Relaxed structures from a DFT study of F at the coincidence interface of Cu(111) with O-terminated α-quartz SiO2(0001)

They can include metastable forms and reference structures, such as a clean host or a free molecule. Learned potentials proposed many of the starting structures, and made any amorphous part.

A periodic cell (Cu87FO36Si15), relaxed in r2SCAN with the first 21 atoms held:
139
Lattice="7.585 4.3792 0 -7.585 4.3792 0 0.9284 1.6236 25.1475" pbc="T T T"
Si -5.202 5.273 21.644
Si -0.145 5.273 21.644
Si 4.911 5.273 21.644
O -0.626 3.957 22.442
O 4.431 3.957 22.442
O 1.903 8.336 22.442
O -5.014 6.44 22.781
O 0.042 6.44 22.781
O 5.099 6.44 22.781
Cu -2.304 3.803 23.806
Cu 2.752 3.803 23.806
Cu 0.224 8.182 23.806
Cu 0.218 3.717 24.172
Cu -6.228 5.935 24.248
Cu -3.625 5.899 24.156
Cu -1.172 5.935 24.248
Cu 1.432 5.899 24.156
Cu 3.885 5.936 24.248
Cu 6.489 5.899 24.156
Cu -2.31 8.096 24.172
Cu 2.747 8.097 24.172
Cu -2.053 1.407 1.006
Cu 0.505 1.425 1.022
Cu -3.323 3.567 0.989
Cu 1.734 3.566 0.989
Cu -4.58 5.786 1.009
Cu -2.024 5.803 1.022
Cu 0.476 5.785 1.006
Cu 3.033 5.802 1.022
Cu -0.794 7.947 0.99
Cu -5.832 3.579 1.074
Cu -0.776 3.579 1.075
Cu 4.281 3.579 1.074
Cu -2.061 2.866 3.088
Cu 0.487 2.868 3.108
Cu 2.997 2.867 3.089
Cu -5.84 5.061 3.088
Cu -3.313 5.053 3.076
Cu -0.783 5.062 3.088
Cu 1.742 5.053 3.074
Cu 4.274 5.06 3.089
Cu 6.799 5.055 3.075
Cu -2.041 7.247 3.109
Cu 0.47 7.245 3.089
Cu 3.016 7.246 3.109
Cu -0.798 2.143 5.146
Cu -2.055 4.332 5.148
Cu 2.999 4.335 5.147
Cu -3.323 6.52 5.145
Cu 1.734 6.517 5.146
Cu 0.47 8.711 5.146
Cu 1.74 2.142 5.164
Cu -4.582 4.335 5.158
Cu 0.473 4.337 5.159
Cu 5.532 4.336 5.161
Cu -0.786 6.522 5.166
Cu 4.27 6.519 5.165
Cu 0.459 1.416 7.197
Cu -3.319 3.609 7.228
Cu -0.8 3.604 7.213
Cu 1.734 3.614 7.228
Cu 4.252 3.606 7.204
Cu -4.589 5.799 7.233
Cu -2.066 5.795 7.201
Cu 0.468 5.799 7.242
Cu 2.991 5.797 7.211
Cu 5.524 5.799 7.245
Cu -0.794 7.989 7.239
Cu 1.724 7.983 7.198
Cu -5.89 5.056 9.25
Cu 2.975 7.261 9.25
Cu -2.049 2.888 9.325
Cu 0.453 2.869 9.253
Cu 3.003 2.885 9.325
Cu -3.321 5.086 9.319
Cu -0.836 5.056 9.259
Cu 1.74 5.086 9.322
Cu 4.222 5.053 9.264
Cu 6.8 5.087 9.324
Cu -2.088 7.251 9.25
Cu 0.481 7.269 9.327
Cu 1.654 2.144 11.218
Cu -4.643 4.294 11.208
Cu 0.402 4.345 11.223
Cu 5.464 4.356 11.231
Cu -0.828 6.483 11.229
Cu 4.22 6.487 11.228
Cu -2.103 4.322 11.44
Cu 2.95 4.322 11.446
Cu -3.307 6.563 11.44
Cu 0.374 8.671 11.433
Cu -0.85 2.15 11.462
Cu 1.691 6.512 11.456
F -5.193 5.458 12.757
Cu 0.995 3.283 13.329
Cu -1.43 7.637 13.323
Cu 3.618 7.587 13.323
O 2.594 4.148 13.427
O -2.438 4.193 13.415
O 2.033 6.688 13.447
O 0.119 8.545 13.44
O -0.545 2.314 13.463
O -2.988 6.749 13.451
Si 2.363 5.42 14.397
Si 7.426 5.434 14.406
Si -2.702 5.46 14.386
O -1.365 5.807 15.248
O 3.697 5.786 15.247
O 1.129 1.464 15.3
O 6.215 5.036 15.413
O -3.903 5.096 15.411
O 1.162 5.07 15.427
Si -5.254 5.343 16.257
Si -0.196 5.335 16.258
Si 4.871 5.316 16.257
O 1.922 8.319 16.944
O -0.612 3.946 16.96
O 4.448 3.934 16.965
O 0.034 6.504 17.34
O 5.1 6.493 17.331
O -5.017 6.49 17.361
Si -1.557 3.22 18.056
Si 3.503 3.219 18.069
Si 0.979 7.605 18.05
O -2.513 4.328 18.735
O 2.551 4.332 18.74
O 0.029 8.717 18.731
O -0.614 2.498 19.146
O 1.922 6.878 19.138
O -3.135 6.878 19.157
Si -2.665 5.495 19.85
Si 2.393 5.504 19.849
Si 7.449 5.501 19.848
O -6.292 5.759 20.548
O -1.234 5.751 20.544
O 3.823 5.761 20.547
O -3.771 5.025 20.923
O 1.287 5.035 20.923
O 6.341 5.027 20.919

A periodic cell (Cu86FO36Si15), relaxed in r2SCAN with the first 21 atoms held:
138
Lattice="7.585 4.3792 0 -7.585 4.3792 0 0.9284 1.6236 25.1475" pbc="T T T"
Si -5.202 5.273 21.644
Si -0.145 5.273 21.644
Si 4.911 5.273 21.644
O -0.626 3.957 22.442
O 4.431 3.957 22.442
O 1.903 8.336 22.442
O -5.014 6.44 22.781
O 0.042 6.44 22.781
O 5.099 6.44 22.781
Cu -2.304 3.803 23.806
Cu 2.752 3.803 23.806
Cu 0.224 8.182 23.806
Cu 0.218 3.717 24.172
Cu -6.228 5.935 24.248
Cu -3.625 5.899 24.156
Cu -1.172 5.935 24.248
Cu 1.432 5.899 24.156
Cu 3.885 5.936 24.248
Cu 6.489 5.899 24.156
Cu -2.31 8.096 24.172
Cu 2.747 8.097 24.172
Cu -2.064 1.406 1.012
Cu 0.493 1.421 1.027
Cu -3.332 3.566 0.992
Cu 1.724 3.567 0.991
Cu -4.592 5.785 1.008
Cu -2.036 5.801 1.026
Cu 0.465 5.785 1.008
Cu 3.022 5.803 1.029
Cu -0.803 7.946 0.99
Cu -5.842 3.578 1.079
Cu -0.786 3.578 1.077
Cu 4.271 3.579 1.077
Cu -2.081 2.866 3.098
Cu 0.465 2.866 3.113
Cu 2.977 2.868 3.092
Cu -5.858 5.06 3.094
Cu -3.336 5.052 3.08
Cu -0.806 5.058 3.094
Cu 1.721 5.055 3.082
Cu 4.252 5.06 3.099
Cu 6.779 5.052 3.081
Cu -2.062 7.247 3.112
Cu 0.449 7.243 3.092
Cu 2.995 7.246 3.121
Cu -3.355 6.521 5.147
Cu -0.827 2.138 5.155
Cu 1.71 2.142 5.167
Cu -4.612 4.336 5.175
Cu -2.092 4.333 5.161
Cu 0.441 4.334 5.163
Cu 2.964 4.334 5.162
Cu 5.501 4.336 5.169
Cu -0.819 6.521 5.165
Cu 1.7 6.52 5.16
Cu 4.238 6.52 5.185
Cu 0.445 8.709 5.152
Cu 0.426 1.414 7.208
Cu -0.848 3.603 7.21
Cu 1.684 3.608 7.249
Cu 4.213 3.608 7.205
Cu -4.628 5.808 7.246
Cu -2.108 5.805 7.213
Cu 0.419 5.794 7.247
Cu 2.945 5.8 7.226
Cu -0.825 7.988 7.235
Cu 1.693 7.983 7.225
Cu -3.364 3.61 7.261
Cu 5.484 5.799 7.26
Cu 0.365 2.868 9.266
Cu 2.962 2.905 9.331
Cu -0.892 5.045 9.266
Cu -5.933 5.06 9.262
Cu -3.371 5.086 9.318
Cu 1.693 5.092 9.327
Cu 4.169 5.078 9.277
Cu 6.74 5.089 9.326
Cu 2.956 7.242 9.321
Cu -2.13 7.271 9.255
Cu 0.447 7.265 9.32
Cu -2.13 2.87 9.369
Cu 1.625 2.14 11.222
Cu 5.406 4.3 11.217
Cu -4.709 4.398 11.23
Cu 0.368 4.361 11.242
Cu -0.874 6.508 11.214
Cu 2.882 4.326 11.417
Cu -2.151 4.356 11.392
Cu 1.659 6.553 11.437
Cu 0.38 8.716 11.414
Cu -0.869 2.2 11.504
Cu -3.417 6.532 11.46
F 4.92 5.807 12.344
Cu 3.663 7.547 13.122
Cu 1.151 3.264 13.336
O -2.394 4.131 13.338
Cu -1.481 7.595 13.322
O 2.709 4.176 13.409
O 2.06 6.691 13.38
O 0.062 8.555 13.378
O -0.399 2.371 13.521
O -3.035 6.652 13.459
Si -2.644 5.362 14.359
Si 7.482 5.426 14.394
Si 2.44 5.457 14.36
O -6.309 5.701 15.204
O -1.275 5.74 15.154
O 3.767 5.851 15.204
O 1.254 5.087 15.409
O 6.29 5.068 15.434
O -3.779 4.991 15.45
Si -5.15 5.288 16.249
Si -0.122 5.339 16.216
Si 4.918 5.367 16.232
O -0.535 3.974 16.968
O 4.471 3.995 16.951
O 2.006 8.317 17.011
O -4.956 6.511 17.28
O 0.057 6.549 17.264
O 5.141 6.546 17.302
Si 3.532 3.24 18.032
Si -1.51 3.253 18.044
Si 0.992 7.608 18.051
O 2.555 4.319 18.728
O -2.474 4.355 18.72
O 0.034 8.722 18.719
O -0.594 2.508 19.141
O -3.116 6.892 19.126
O 1.882 6.847 19.156
Si -2.657 5.514 19.839
Si 2.386 5.478 19.85
Si 7.45 5.503 19.84
O -6.297 5.755 20.552
O -1.233 5.768 20.552
O 3.812 5.75 20.55
O -3.777 5.042 20.9
O 1.283 5.003 20.925
O 6.334 5.032 20.904

A periodic cell (Cu86FO36Si15), relaxed in r2SCAN with the first 21 atoms held:
138
Lattice="7.585 4.3792 0 -7.585 4.3792 0 0.9284 1.6236 25.1475" pbc="T T T"
Si -5.202 5.273 21.644
Si -0.145 5.273 21.644
Si 4.911 5.273 21.644
O -0.626 3.957 22.442
O 4.431 3.957 22.442
O 1.903 8.336 22.442
O -5.014 6.44 22.781
O 0.042 6.44 22.781
O 5.099 6.44 22.781
Cu -2.304 3.803 23.806
Cu 2.752 3.803 23.806
Cu 0.224 8.182 23.806
Cu 0.218 3.717 24.172
Cu -6.228 5.935 24.248
Cu -3.625 5.899 24.156
Cu -1.172 5.935 24.248
Cu 1.432 5.899 24.156
Cu 3.885 5.936 24.248
Cu 6.489 5.899 24.156
Cu -2.31 8.096 24.172
Cu 2.747 8.097 24.172
Cu -2.055 1.4 1.011
Cu 0.501 1.417 1.027
Cu -3.327 3.561 0.992
Cu 1.731 3.56 0.99
Cu -4.584 5.778 1.015
Cu -2.03 5.796 1.027
Cu 0.471 5.779 1.01
Cu 3.028 5.797 1.027
Cu -0.797 7.939 0.991
Cu -5.835 3.573 1.08
Cu -0.78 3.572 1.078
Cu 4.277 3.574 1.077
Cu -2.068 2.854 3.095
Cu 0.481 2.855 3.112
Cu 2.99 2.856 3.096
Cu -5.847 5.047 3.102
Cu -3.322 5.04 3.088
Cu -0.793 5.049 3.094
Cu 1.735 5.044 3.08
Cu 6.794 5.04 3.081
Cu 4.266 5.051 3.096
Cu -2.051 7.233 3.114
Cu 0.463 7.233 3.097
Cu 3.008 7.235 3.122
Cu -0.806 2.123 5.149
Cu 1.731 2.125 5.177
Cu -4.594 4.318 5.182
Cu -2.07 4.312 5.164
Cu 0.461 4.318 5.159
Cu 2.988 4.321 5.153
Cu 5.521 4.319 5.165
Cu -3.339 6.504 5.159
Cu -0.803 6.502 5.17
Cu 1.721 6.503 5.163
Cu 4.261 6.506 5.185
Cu 0.459 8.69 5.165
Cu 0.447 1.392 7.211
Cu -0.812 3.578 7.216
Cu 1.72 3.598 7.233
Cu 4.236 3.591 7.213
Cu -2.089 5.773 7.211
Cu 0.443 5.774 7.246
Cu 2.978 5.782 7.224
Cu 1.712 7.958 7.233
Cu -3.339 3.589 7.266
Cu -4.606 5.778 7.264
Cu 5.518 5.774 7.253
Cu -0.817 7.96 7.253
Cu 0.441 2.841 9.255
Cu -2.071 2.857 9.329
Cu 2.983 2.857 9.332
Cu -5.891 5.012 9.289
Cu -0.872 5.029 9.262
Cu 4.211 5.035 9.271
Cu 1.726 5.073 9.314
Cu 6.795 5.056 9.337
Cu -2.127 7.208 9.269
Cu 0.462 7.24 9.335
Cu 2.959 7.258 9.324
Cu -3.373 5.044 9.373
Cu 1.625 2.117 11.223
Cu 0.4 4.327 11.207
Cu 5.463 4.296 11.235
Cu 4.237 6.435 11.243
Cu -0.846 6.467 11.239
Cu -2.103 4.291 11.397
Cu 2.945 4.3 11.42
Cu 1.7 6.501 11.43
Cu 0.401 8.658 11.43
Cu -0.856 2.124 11.469
Cu -3.352 6.505 11.503
F -4.967 5.321 12.395
Cu 3.471 7.748 13.102
Cu 1.013 3.306 13.324
O -2.497 4.224 13.302
Cu -1.4 7.656 13.342
O 2.611 4.17 13.388
O 2.006 6.7 13.4
O 0.148 8.586 13.415
O -0.532 2.353 13.481
O -2.965 6.787 13.518
Si -2.668 5.437 14.359
Si 2.416 5.456 14.355
Si 7.463 5.461 14.401
O 1.216 1.471 15.232
O -1.292 5.704 15.183
O 3.772 5.799 15.17
O -3.847 5.058 15.403
O 1.25 5.093 15.43
O 6.288 5.051 15.441
Si -5.2 5.346 16.233
Si -0.13 5.325 16.237
Si 4.908 5.352 16.228
O 1.936 8.347 16.941
O -0.526 3.955 16.988
O 4.472 3.987 16.965
O -4.966 6.51 17.319
O 0.041 6.535 17.286
O 5.12 6.55 17.283
Si -1.526 3.242 18.045
Si 0.985 7.616 18.03
Si 3.531 3.243 18.05
O 2.557 4.329 18.736
O -2.485 4.354 18.715
O 0.033 8.715 18.728
O -0.624 2.491 19.149
O -3.116 6.896 19.142
O 1.92 6.87 19.114
Si -2.66 5.51 19.839
Si 2.393 5.504 19.84
Si 7.446 5.496 19.847
O 3.819 5.762 20.548
O -6.299 5.758 20.554
O -1.237 5.758 20.552
O -3.778 5.035 20.901
O 1.283 5.039 20.913
O 6.339 5.02 20.918

A periodic cell (Cu86FO36Si15), relaxed in r2SCAN with the first 21 atoms held:
138
Lattice="7.585 4.3792 0 -7.585 4.3792 0 0.9284 1.6236 25.1475" pbc="T T T"
Si -5.202 5.273 21.644
Si -0.145 5.273 21.644
Si 4.911 5.273 21.644
O -0.626 3.957 22.442
O 4.431 3.957 22.442
O 1.903 8.336 22.442
O -5.014 6.44 22.781
O 0.042 6.44 22.781
O 5.099 6.44 22.781
Cu -2.304 3.803 23.806
Cu 2.752 3.803 23.806
Cu 0.224 8.182 23.806
Cu 0.218 3.717 24.172
Cu -6.228 5.935 24.248
Cu -3.625 5.899 24.156
Cu -1.172 5.935 24.248
Cu 1.432 5.899 24.156
Cu 3.885 5.936 24.248
Cu 6.489 5.899 24.156
Cu -2.31 8.096 24.172
Cu 2.747 8.097 24.172
Cu -2.038 1.404 1.024
Cu 0.515 1.422 1.032
Cu -3.311 3.568 1.002
Cu 1.745 3.568 1
Cu -4.567 5.786 1.02
Cu -2.011 5.805 1.032
Cu 0.491 5.785 1.024
Cu 3.047 5.803 1.031
Cu -0.782 7.948 1.004
Cu -5.82 3.579 1.085
Cu -0.763 3.58 1.085
Cu 4.292 3.58 1.089
Cu -2.033 2.867 3.115
Cu 0.509 2.866 3.128
Cu 3.021 2.865 3.113
Cu -5.816 5.059 3.107
Cu -3.288 5.057 3.097
Cu -0.759 5.062 3.111
Cu 1.772 5.051 3.1
Cu 4.3 5.059 3.116
Cu 6.824 5.053 3.105
Cu -2.016 7.248 3.135
Cu 0.497 7.245 3.116
Cu 3.041 7.244 3.13
Cu -0.763 2.141 5.188
Cu 1.77 2.138 5.189
Cu -4.548 4.333 5.182
Cu -2.023 4.339 5.18
Cu 0.509 4.335 5.184
Cu 3.044 4.326 5.189
Cu 5.569 4.336 5.208
Cu -3.288 6.525 5.183
Cu -0.747 6.524 5.204
Cu 1.777 6.512 5.185
Cu 4.307 6.518 5.201
Cu 0.507 8.71 5.186
Cu -0.761 3.62 7.244
Cu 1.775 7.974 7.245
Cu 0.498 1.416 7.255
Cu -3.279 3.612 7.262
Cu 1.78 3.604 7.255
Cu 4.318 3.606 7.286
Cu -4.55 5.798 7.257
Cu -2.014 5.813 7.253
Cu 0.521 5.793 7.279
Cu 3.058 5.78 7.265
Cu 5.567 5.798 7.307
Cu -0.744 7.991 7.297
Cu 0.495 2.887 9.289
Cu 3.062 2.885 9.335
Cu -5.833 5.053 9.288
Cu -3.256 5.1 9.32
Cu -0.774 5.091 9.339
Cu 3.044 7.237 9.297
Cu -1.997 2.907 9.36
Cu 4.329 5.025 9.422
Cu 1.819 5.075 9.354
Cu 6.823 5.08 9.411
Cu 0.531 7.24 9.384
Cu -1.988 7.275 9.402
Cu -4.546 4.37 11.249
Cu 1.78 2.137 11.264
Cu 0.521 4.313 11.254
Cu 4.324 6.508 11.319
Cu -2.063 4.325 11.444
Cu -3.309 6.546 11.419
Cu -0.778 6.562 11.431
Cu 0.584 8.736 11.393
Cu -0.75 2.182 11.464
Cu 3.055 4.341 11.499
Cu 1.847 6.577 11.476
Cu 5.61 4.348 11.613
F -0.041 5.402 12.821
O -0.41 8.485 13.032
O -2.853 6.828 13.229
O -0.495 2.276 13.438
Cu 1.097 3.167 13.39
O -2.386 4.247 13.398
O 2.601 4.214 13.428
Cu 3.647 7.709 13.389
O 2.068 6.822 13.485
Si 7.276 5.223 14.206
Si -2.624 5.626 14.26
Si 2.331 5.495 14.391
O -6.48 5.403 15.013
O -3.91 5.221 15.217
O 6.143 4.963 15.317
O 3.663 5.848 15.254
O -1.403 5.914 15.276
O 1.131 5.087 15.39
Si -5.268 5.292 16.087
Si 4.85 5.292 16.206
Si -0.223 5.391 16.224
O 4.385 3.931 16.926
O -0.633 4.004 16.944
O 2.053 8.326 16.952
O 2.428 2.169 17.114
O 5.17 6.446 17.283
O 0.083 6.549 17.299
Si -1.525 3.192 18.019
Si 3.415 3.153 17.958
Si 1.061 7.606 18.019
O 2.515 4.239 18.748
O 0.111 8.697 18.738
O -2.508 4.217 18.779
O -3.232 6.722 19
O -0.55 2.475 19.086
O 1.976 6.825 19.093
Si -2.679 5.44 19.82
Si 2.394 5.447 19.821
Si 7.471 5.491 19.829
O -1.26 5.746 20.545
O 3.814 5.711 20.54
O -6.292 5.772 20.565
O -3.771 5.019 20.933
O 1.277 5.035 20.912
O 6.338 5.043 20.896

A periodic cell (Cu86FO36Si15), relaxed in r2SCAN with the first 21 atoms held:
138
Lattice="7.585 4.3792 0 -7.585 4.3792 0 0.9284 1.6236 25.1475" pbc="T T T"
Si -5.202 5.273 21.644
Si -0.145 5.273 21.644
Si 4.911 5.273 21.644
O -0.626 3.957 22.442
O 4.431 3.957 22.442
O 1.903 8.336 22.442
O -5.014 6.44 22.781
O 0.042 6.44 22.781
O 5.099 6.44 22.781
Cu -2.304 3.803 23.806
Cu 2.752 3.803 23.806
Cu 0.224 8.182 23.806
Cu 0.218 3.717 24.172
Cu -6.228 5.935 24.248
Cu -3.625 5.899 24.156
Cu -1.172 5.935 24.248
Cu 1.432 5.899 24.156
Cu 3.885 5.936 24.248
Cu 6.489 5.899 24.156
Cu -2.31 8.096 24.172
Cu 2.747 8.097 24.172
Cu -2.067 1.41 1.007
Cu 0.489 1.427 1.026
Cu -3.336 3.57 0.99
Cu 1.722 3.571 0.991
Cu -4.596 5.788 1.006
Cu -2.038 5.804 1.026
Cu 0.46 5.79 1.006
Cu 3.018 5.805 1.026
Cu -0.808 7.949 0.989
Cu -5.846 3.583 1.077
Cu -0.788 3.581 1.076
Cu 4.268 3.581 1.076
Cu -2.088 2.874 3.091
Cu 0.461 2.874 3.116
Cu 2.971 2.873 3.092
Cu -5.869 5.07 3.091
Cu -3.342 5.059 3.076
Cu -0.81 5.064 3.093
Cu 1.713 5.061 3.078
Cu 4.246 5.067 3.09
Cu 6.771 5.059 3.077
Cu -2.068 7.252 3.111
Cu 0.439 7.252 3.089
Cu 2.986 7.253 3.11
Cu -0.838 2.152 5.145
Cu 2.957 4.343 5.149
Cu 1.687 6.534 5.149
Cu 1.702 2.153 5.176
Cu -4.628 4.349 5.157
Cu -2.099 4.344 5.155
Cu 0.435 4.346 5.173
Cu 5.486 4.343 5.161
Cu -3.364 6.526 5.151
Cu -0.828 6.525 5.166
Cu 4.223 6.531 5.165
Cu 0.43 8.722 5.151
Cu 0.406 1.435 7.2
Cu -3.388 3.63 7.222
Cu -0.857 3.62 7.211
Cu 1.687 3.627 7.249
Cu 4.195 3.613 7.208
Cu -2.117 5.809 7.223
Cu 2.923 5.811 7.205
Cu 5.463 5.813 7.226
Cu -0.849 7.991 7.218
Cu 1.67 8.002 7.218
Cu -4.639 5.811 7.255
Cu 0.411 5.814 7.259
Cu 4.156 5.079 9.248
Cu -2.124 2.899 9.296
Cu 0.374 2.889 9.258
Cu -5.97 5.097 9.269
Cu -3.375 5.095 9.334
Cu -0.893 5.055 9.29
Cu 6.718 5.099 9.271
Cu -2.149 7.274 9.266
Cu 0.408 7.292 9.336
Cu 2.905 7.272 9.26
Cu 2.939 2.894 9.356
Cu 1.662 5.106 9.352
Cu 5.406 4.326 11.197
Cu -4.735 4.389 11.223
Cu -0.9 6.504 11.25
Cu 4.093 6.565 11.209
Cu 1.59 2.155 11.272
Cu 0.326 4.327 11.271
Cu -2.153 4.312 11.417
Cu 2.839 4.326 11.408
Cu 0.343 8.773 11.376
Cu -3.426 6.537 11.506
Cu 1.593 6.567 11.514
F 5.076 5.645 12.61
O -2.51 4.189 13.346
Cu -1.443 7.713 13.324
Cu 3.461 7.737 13.327
O 0.037 8.783 13.281
Cu 1.14 3.366 13.371
O 2.719 4.262 13.384
O -2.972 6.732 13.495
O 1.934 6.757 13.533
O -0.403 2.621 13.791
Si -2.606 5.427 14.386
Si 2.442 5.486 14.411
Si 7.476 5.566 14.415
O -1.198 5.726 15.133
O -6.279 5.64 15.219
O 3.779 5.89 15.229
O 6.3 5.05 15.426
O 1.313 5.015 15.48
O -3.727 5.069 15.502
Si -0.082 5.327 16.236
Si 4.94 5.371 16.235
Si -5.128 5.304 16.28
O 4.471 4 16.948
O -0.528 3.996 17.018
O 2.077 8.326 17.061
O 0.098 6.57 17.247
O -4.979 6.537 17.307
O 5.17 6.538 17.317
Si 3.532 3.258 18.039
Si -1.511 3.26 18.069
Si 1.014 7.626 18.058
O 2.563 4.345 18.735
O -2.494 4.354 18.733
O 0.04 8.743 18.704
O -3.114 6.903 19.13
O -0.603 2.523 19.178
O 1.864 6.864 19.194
Si -2.659 5.523 19.841
Si 7.449 5.506 19.843
Si 2.384 5.492 19.864
O -1.229 5.768 20.548
O -6.297 5.752 20.555
O 3.813 5.764 20.56
O 1.29 4.998 20.941
O 6.335 5.021 20.907
O -3.771 5.053 20.912

A periodic cell (Cu86FO36Si15), relaxed in r2SCAN with the first 21 atoms held:
138
Lattice="7.585 4.3792 0 -7.585 4.3792 0 0.9284 1.6236 25.1475" pbc="T T T"
Si -5.202 5.273 21.644
Si -0.145 5.273 21.644
Si 4.911 5.273 21.644
O -0.626 3.957 22.442
O 4.431 3.957 22.442
O 1.903 8.336 22.442
O -5.014 6.44 22.781
O 0.042 6.44 22.781
O 5.099 6.44 22.781
Cu -2.304 3.803 23.806
Cu 2.752 3.803 23.806
Cu 0.224 8.182 23.806
Cu 0.218 3.717 24.172
Cu -6.228 5.935 24.248
Cu -3.625 5.899 24.156
Cu -1.172 5.935 24.248
Cu 1.432 5.899 24.156
Cu 3.885 5.936 24.248
Cu 6.489 5.899 24.156
Cu -2.31 8.096 24.172
Cu 2.747 8.097 24.172
Cu -2.035 1.397 1.01
Cu 0.521 1.415 1.021
Cu -3.309 3.556 0.988
Cu 1.748 3.556 0.988
Cu -4.562 5.775 1.01
Cu -2.007 5.795 1.02
Cu 0.495 5.774 1.01
Cu 3.05 5.794 1.021
Cu -0.778 7.937 0.991
Cu -5.818 3.57 1.073
Cu -0.761 3.57 1.075
Cu 4.297 3.57 1.072
Cu -2.029 2.847 3.09
Cu 0.517 2.849 3.107
Cu 3.03 2.847 3.088
Cu -5.808 5.042 3.087
Cu -3.28 5.033 3.074
Cu -0.752 5.044 3.089
Cu 1.775 5.032 3.076
Cu 4.306 5.04 3.088
Cu 6.832 5.036 3.078
Cu -2.007 7.229 3.108
Cu 0.503 7.224 3.092
Cu 3.046 7.226 3.106
Cu -2.008 4.305 5.148
Cu 3.05 4.304 5.148
Cu -3.27 6.493 5.14
Cu 0.519 8.684 5.145
Cu -0.752 2.117 5.151
Cu 1.788 2.116 5.161
Cu -4.535 4.306 5.152
Cu 0.52 4.308 5.157
Cu 5.58 4.309 5.163
Cu -0.738 6.492 5.172
Cu 1.782 6.486 5.152
Cu 4.315 6.491 5.161
Cu 0.521 1.384 7.194
Cu -3.256 3.571 7.221
Cu -0.738 3.579 7.221
Cu 1.797 3.58 7.227
Cu 4.321 3.567 7.21
Cu -4.515 5.768 7.209
Cu -1.999 5.759 7.211
Cu 0.532 5.756 7.246
Cu 3.06 5.752 7.218
Cu 5.581 5.765 7.24
Cu 1.789 7.943 7.195
Cu -0.728 7.953 7.237
Cu -5.792 5.022 9.206
Cu 3.05 7.215 9.245
Cu -1.969 2.846 9.32
Cu 0.531 2.824 9.253
Cu 3.077 2.847 9.315
Cu -3.24 5.033 9.308
Cu -0.752 5.026 9.296
Cu 1.821 5.044 9.335
Cu 4.316 4.997 9.285
Cu 6.887 5.033 9.309
Cu -1.989 7.213 9.261
Cu 0.56 7.24 9.328
Cu 1.756 2.074 11.2
Cu -4.555 4.252 11.194
Cu 0.496 4.29 11.246
Cu 4.309 6.43 11.222
Cu 5.6 4.295 11.258
Cu -0.716 6.479 11.264
Cu -0.756 2.069 11.381
Cu -3.211 6.505 11.375
Cu 1.762 6.481 11.411
Cu -2.01 4.264 11.479
Cu 3.04 4.264 11.492
F -5.389 5.223 12.672
O -0.442 2.092 13.289
Cu 1.065 3.128 13.325
O 2.078 6.64 13.343
Cu 3.691 7.491 13.311
O -3.077 6.595 13.357
Cu -1.504 7.502 13.362
O -2.354 4.08 13.477
O 2.6 4.1 13.478
O 0.029 8.263 13.773
Si 7.361 5.314 14.417
Si -2.781 5.365 14.372
Si 2.267 5.407 14.377
O 1.032 1.464 15.322
O -4.044 4.978 15.3
O 0.951 5.088 15.259
O -1.566 5.83 15.347
O 6.049 5.259 15.368
O 3.483 5.811 15.372
Si -5.324 5.312 16.226
Si -0.309 5.332 16.235
Si 4.75 5.382 16.284
O -0.67 3.922 16.933
O 4.445 3.954 16.97
O 1.866 8.312 16.956
O -4.979 6.467 17.295
O 0.011 6.464 17.331
O 4.981 6.522 17.397
Si 3.502 3.2 18.046
Si -1.588 3.207 18.06
Si 0.947 7.565 18.053
O 2.53 4.287 18.739
O -2.497 4.33 18.769
O -0.001 8.659 18.764
O -0.613 2.459 19.106
O 1.909 6.836 19.122
O -3.143 6.87 19.147
Si 2.388 5.47 19.839
Si 7.447 5.479 19.843
Si -2.662 5.505 19.863
O -6.289 5.745 20.536
O 3.818 5.736 20.539
O -1.233 5.775 20.557
O -3.763 5.034 20.941
O 1.285 5.018 20.926
O 6.348 5.038 20.936
